Relaxed point defects in Mn3Co8Si5 (Pm-3m)

Each is one defect in a periodic cell, named by the atoms that it adds and removes. Nearby atoms may have rearranged, and its site needn't be the most stable one. Unless it was free, the lattice is the bulk crystal's, which may come from another functional.

Zn in place of one Mn atom (Co32Mn11Si20Zn, net moment 63.1 μB), relaxed in r2SCAN:
64
Lattice="5.5709 -5.5709 -5.5709 5.5709 5.5709 -5.5709 5.5709 5.5709 5.5709" pbc="T T T"
Mn 8.358 0.003 -8.356
Co 6.935 -1.364 -6.935
Co 6.932 1.36 -6.931
Co 9.776 1.355 -6.926
Si 5.571 -5.564 -5.564
Mn 8.355 -2.785 -5.568
Si 5.571 -0.007 -5.564
Si 8.356 0 -5.571
Si 11.142 0.007 -5.578
Si 5.571 2.785 -5.569
Mn 8.358 2.785 -5.574
Si 11.142 2.785 -5.566
Mn 13.926 2.785 -5.574
Co 6.937 -1.355 -4.216
Co 4.207 1.364 -4.207
Co 6.935 1.364 -4.207
Co 9.777 1.364 -4.207
Co 4.207 4.207 -4.207
Co 6.935 4.207 -4.207
Co 9.777 4.207 -4.207
Co 12.506 4.207 -4.207
Zn 5.571 -2.785 -2.785
Mn 2.787 -0.003 -2.785
Si 5.571 0.005 -2.785
Mn 8.355 -0.003 -2.785
Si 11.142 0.002 -2.785
Si 2.785 2.785 -2.785
Mn 5.571 2.785 -2.785
Si 8.356 2.785 -2.785
Mn 11.142 2.785 -2.785
Si 5.571 5.566 -2.785
Mn 8.355 5.574 -2.785
Si 11.142 5.569 -2.785
Co 1.361 -1.36 -1.36
Co 4.205 -1.355 -1.355
Co 6.937 -1.355 -1.355
Co 1.364 1.364 -1.364
Co 4.207 1.364 -1.364
Co 6.935 1.364 -1.364
Co 9.777 1.364 -1.364
Co 4.207 4.207 -1.364
Co 6.935 4.207 -1.364
Co 9.777 4.207 -1.364
Co 6.937 6.926 -1.355
Co 9.78 6.931 -1.36
Si 2.785 0 0
Si 5.571 -0.007 -0.007
Si 8.356 0 0
Si 5.571 2.785 -0.002
Mn 8.358 2.785 0.003
Si 11.142 2.785 -0.005
Si 8.356 5.571 0
Co 1.366 1.355 1.355
Co 4.21 1.36 1.36
Co 6.932 1.36 1.36
Co 9.776 1.355 1.355
Co 4.21 4.211 1.36
Co 6.932 4.211 1.36
Co 9.776 4.216 1.355
Co 6.935 6.934 1.364
Si 2.796 2.785 2.785
Mn 5.571 2.785 2.785
Si 8.346 2.785 2.785
Co 4.21 4.211 4.211

Zn in place of one Co atom (Co31Mn12Si20Zn, net moment 67.2 μB), relaxed in r2SCAN:
64
Lattice="5.5709 -5.5709 -5.5709 5.5709 5.5709 -5.5709 5.5709 5.5709 5.5709" pbc="T T T"
Mn 8.356 0.001 -8.357
Co 6.936 1.363 -6.934
Co 9.777 1.364 -6.93
Si 5.572 0.007 -5.569
Si 8.354 0.003 -5.567
Si 5.574 2.78 -5.568
Mn 8.356 2.786 -5.57
Si 11.146 2.783 -5.568
Co 4.228 -4.215 -4.215
Co 6.933 -1.35 -4.209
Co 4.208 1.363 -4.206
Co 6.933 1.368 -4.209
Co 9.779 1.365 -4.208
Co 6.927 4.228 -4.215
Co 9.783 4.206 -4.207
Co 12.505 4.208 -4.206
Mn 5.573 -2.781 -2.781
Mn 2.785 0.001 -2.785
Si 5.575 0.003 -2.788
Mn 8.353 0.008 -2.789
Mn 5.572 2.786 -2.786
Si 8.351 2.788 -2.791
Mn 11.143 2.785 -2.785
Mn 8.36 5.573 -2.781
Si 11.145 5.575 -2.788
Si 5.529 5.529 -2.734
Co 4.219 -1.371 -1.371
Co 6.934 -1.358 -1.358
Co 4.212 1.364 -1.365
Co 6.934 1.365 -1.363
Co 9.774 1.363 -1.368
Co 4.2 4.2 -1.351
Co 6.935 4.206 -1.359
Co 9.771 4.219 -1.371
Co 12.506 4.212 -1.365
Co 9.784 6.934 -1.358
Co 1.356 1.356 -1.343
Co 6.933 6.933 -1.35
Si 2.837 -0.042 -0.042
Si 5.578 0.001 0.001
Si 8.351 0.003 0.003
Mn 2.789 2.789 0.002
Si 5.574 2.783 0.004
Mn 8.356 2.785 0.001
Si 11.1 2.837 -0.042
Si 5.572 5.572 0.007
Si 8.354 5.575 0.003
Mn 8.353 8.353 0.008
Zn 1.367 1.367 1.367
Co 4.221 1.362 1.362
Co 6.939 1.362 1.362
Co 4.213 4.213 1.364
Co 6.936 4.208 1.363
Co 9.777 4.212 1.364
Co 6.933 6.933 1.368
Co 9.774 9.774 1.363
Si 2.826 2.826 2.826
Mn 5.579 2.782 2.782
Si 8.359 2.78 2.78
Si 5.574 5.574 2.78
Si 8.351 8.351 2.788
Co 4.198 4.198 4.198
Co 6.934 4.203 4.203
Si 5.514 5.514 5.514

Zn in place of one Si atom (Co32Mn12Si19Zn, net moment 66 μB), relaxed in r2SCAN:
64
Lattice="5.5709 -5.5709 -5.5709 5.5709 5.5709 -5.5709 5.5709 5.5709 5.5709" pbc="T T T"
Mn 8.349 0 -8.349
Co 6.93 -1.362 -6.93
Co 6.93 1.362 -6.93
Co 9.783 1.359 -6.933
Si 5.571 -2.818 -5.571
Si 5.571 0 -5.571
Si 8.356 0 -5.571
Si 5.571 2.818 -5.571
Mn 8.363 2.778 -5.571
Si 11.142 2.785 -5.571
Co 4.161 -4.161 -4.161
Co 4.212 -1.362 -4.212
Co 6.93 -1.362 -4.212
Co 4.212 1.362 -4.212
Co 6.93 1.362 -4.212
Co 9.783 1.359 -4.209
Co 4.161 4.161 -4.161
Co 6.981 4.161 -4.161
Co 9.78 4.212 -4.212
Co 12.504 4.212 -4.212
Si 2.785 -2.785 -2.785
Mn 5.571 -2.778 -2.778
Mn 2.792 0 -2.792
Si 5.571 0 -2.785
Mn 8.349 0 -2.792
Si 2.785 2.785 -2.785
Mn 5.571 2.778 -2.778
Si 8.356 2.785 -2.785
Mn 11.142 2.792 -2.792
Si 5.571 5.571 -2.818
Mn 8.363 5.571 -2.778
Si 11.142 5.571 -2.785
Co 1.41 -1.41 -1.41
Co 4.209 -1.359 -1.359
Co 6.933 -1.359 -1.359
Co 1.41 1.41 -1.41
Co 4.209 1.359 -1.359
Co 6.933 1.359 -1.359
Co 9.732 1.41 -1.41
Co 4.212 4.212 -1.362
Co 6.93 4.212 -1.362
Co 9.783 4.209 -1.359
Co 6.93 6.93 -1.362
Co 9.783 6.933 -1.359
Zn 0 0 0
Si 2.753 0 0
Si 5.571 0 0
Si 8.389 0 0
Mn 2.792 2.792 0
Si 5.571 2.785 0
Mn 8.349 2.792 0
Si 5.571 5.571 0
Si 8.356 5.571 0
Mn 8.349 8.349 0
Co 1.41 1.41 1.41
Co 4.209 1.359 1.359
Co 6.933 1.359 1.359
Co 4.212 4.212 1.362
Co 6.93 4.212 1.362
Co 6.93 6.93 1.362
Si 2.785 2.785 2.785
Mn 5.571 2.778 2.778
Si 5.571 5.571 2.818
Co 4.161 4.161 4.161
